Relaxed structures: I4/mmm In(110) on C2/m TaAs2(20-1)

4 cells of In(110) on 2 of TaAs2(20-1), with [1-11] along [010]; the film is strained by +2.9% and +1.9% in the plane and −3.9% along its normal. The learned potential PET-MAD placed the film on the substrate, for up to three pairs of terminations. DFT then relaxed up to 6 Å on each side of the interface, with the rest of the substrate held and the rest of the film rigid, and the same atoms of each slab alone.

The interface (As24In20Ta12), relaxed in r2SCAN+rVV10:
56
Lattice="3.4061 0 0 0 13.6029 0 0 0 38.4" pbc="T T F"
As 0.001 6.137 7.656
As 1.704 12.938 7.656
As 0.001 2.377 7.86
As 1.704 9.179 7.86
Ta 1.7 4.26 8.542
Ta 3.403 11.062 8.542
Ta 3.406 0.27 9.575
Ta 1.703 7.072 9.575
As 1.701 2.209 10.178
As 3.404 9.011 10.178
As 0.001 5.11 10.439
As 1.704 11.911 10.439
As 0 0.003 12.301
As 1.703 6.805 12.301
As 1.703 2.894 12.521
As 0 9.696 12.521
Ta 0 4.845 13.121
Ta 1.703 11.646 13.121
Ta 1.703 0.843 14.223
Ta 0 7.644 14.223
As 0 2.794 14.823
As 1.703 9.595 14.823
As 1.704 5.688 15.043
As 3.406 12.49 15.043
As 1.695 0.577 16.926
As 0.007 7.378 16.926
As 0.006 3.468 17.18
As 1.696 10.269 17.18
Ta 1.706 5.414 17.75
Ta 3.402 12.215 17.75
Ta 3.398 1.416 18.826
Ta 1.71 8.218 18.826
As 1.699 3.327 19.576
As 0.003 10.128 19.576
As 0.009 6.296 19.653
As 1.693 13.097 19.654
In 0.119 1.263 21.769
In 0.534 4.646 21.82
In 1.582 8.067 21.77
In 1.159 11.45 21.821
In 2.017 2.812 23.895
In 3.083 9.615 23.899
In 2.451 6.179 24.042
In 2.659 12.98 24.043
In 0.855 1.053 26.189
In 0.855 4.454 26.189
In 0.855 7.854 26.189
In 0.855 11.255 26.189
In 2.559 2.748 28.432
In 2.559 6.149 28.432
In 2.559 9.549 28.432
In 2.559 12.95 28.432
In 0.856 1.052 30.675
In 0.856 4.452 30.675
In 0.856 7.853 30.675
In 0.856 11.254 30.675

The strained slab of I4/mmm In(110) alone (In20), relaxed in r2SCAN+rVV10:
20
Lattice="3.4061 0 0 0 13.6029 0 0 0 22.4" pbc="T T F"
In 0.871 7.749 6.638
In 0.913 11.131 6.643
In 0.892 0.947 6.655
In 0.876 4.362 6.654
In 2.579 2.69 8.937
In 2.552 6.098 8.939
In 2.59 9.479 8.936
In 2.58 12.878 8.932
In 0.859 1.069 11.211
In 0.859 4.47 11.211
In 0.859 7.87 11.211
In 0.859 11.271 11.211
In 2.563 2.764 13.454
In 2.563 6.165 13.454
In 2.563 9.565 13.454
In 2.563 12.966 13.454
In 0.86 1.068 15.698
In 0.86 4.468 15.698
In 0.86 7.869 15.698
In 0.86 11.27 15.698
